Relaxed surfaces of Tb (Im-3m)

Miller indices refer to the conventional cell with roughly a = 4.0 Å. A slab's termination, or an adsorbate's site, needn't be the most stable one. Unless it was free, the lattice is the bulk crystal's, which may come from another functional.

A (211) slab (Tb10), relaxed in r2SCAN with the first 4 atoms held:
10
Lattice="3.4808 0 0 0 5.6841 0 0 0 30.1477" pbc="T T F"
Tb 0 2.842 12.613
Tb 1.16 0 14.253
Tb 2.321 2.842 15.894
Tb 0 0 17.535
Tb 0.056 0 8.123
Tb 1.783 2.842 9.434
Tb 1.813 0 11.077
Tb 1.668 2.842 19.071
Tb 1.698 0 20.714
Tb 3.425 2.842 22.024

A (211) slab (Tb20), relaxed in r2SCAN with the first 10 atoms held:
20
Lattice="3.4808 0 0 0 11.3682 0 0 0 31.7885" pbc="T T F"
Tb 0 2.842 12.613
Tb 0 8.526 12.613
Tb 1.16 0 14.253
Tb 1.16 5.684 14.253
Tb 2.321 2.842 15.894
Tb 2.321 8.526 15.894
Tb 0 0 17.535
Tb 0 5.684 17.535
Tb 1.16 2.842 19.176
Tb 1.16 8.526 19.176
Tb 3.447 0 8.336
Tb 1.66 2.954 9.451
Tb 1.66 8.414 9.451
Tb 3.133 5.684 11.064
Tb 1.787 0 11.208
Tb 2.854 0 20.58
Tb 1.508 5.684 20.725
Tb 2.981 2.954 22.338
Tb 2.981 8.414 22.338
Tb 1.194 0 23.453

A (321) slab (Tb15), relaxed in r2SCAN with the first 7 atoms held:
15
Lattice="3.4808 0 0 -1.1603 8.6826 0 0 0 30.4187" pbc="T T F"
Tb 2.321 4.961 11.987
Tb 0 1.861 13.061
Tb 0 7.442 14.135
Tb 1.16 4.341 15.209
Tb 2.321 1.24 16.284
Tb 2.321 6.822 17.358
Tb 0 3.721 18.432
Tb 2.341 8.524 8.191
Tb 0.516 5.424 8.867
Tb 1.848 2.349 9.95
Tb 0.622 7.979 11.062
Tb 1.698 0.704 19.357
Tb 0.473 6.334 20.468
Tb 1.805 3.259 21.552
Tb -0.021 0.159 22.228

A (110) slab (Tb5), relaxed in r2SCAN with the first atom held:
5
Lattice="3.4808 0 0 -1.1603 3.2817 0 0 0 26.7482" pbc="T T F"
Tb 0 0 13.374
Tb 0 0 7.836
Tb 1.16 1.641 10.464
Tb 1.16 1.641 16.284
Tb 0 0 18.912

A (310) slab (Tb12), relaxed in r2SCAN with the first 4 atoms held:
12
Lattice="4.0192 0 0 -2.0096 6.355 0 0 0 29.361" pbc="T T F"
Tb 0 2.542 12.774
Tb 2.01 0 14.045
Tb 2.01 3.813 15.316
Tb 0 1.271 16.587
Tb 2.01 6.094 8.008
Tb 0 3.293 8.809
Tb 2.01 1.116 10.502
Tb 2.01 4.837 11.206
Tb 0 5.331 18.155
Tb 2.01 2.697 18.859
Tb 0 0.52 20.552
Tb 0 4.074 21.353
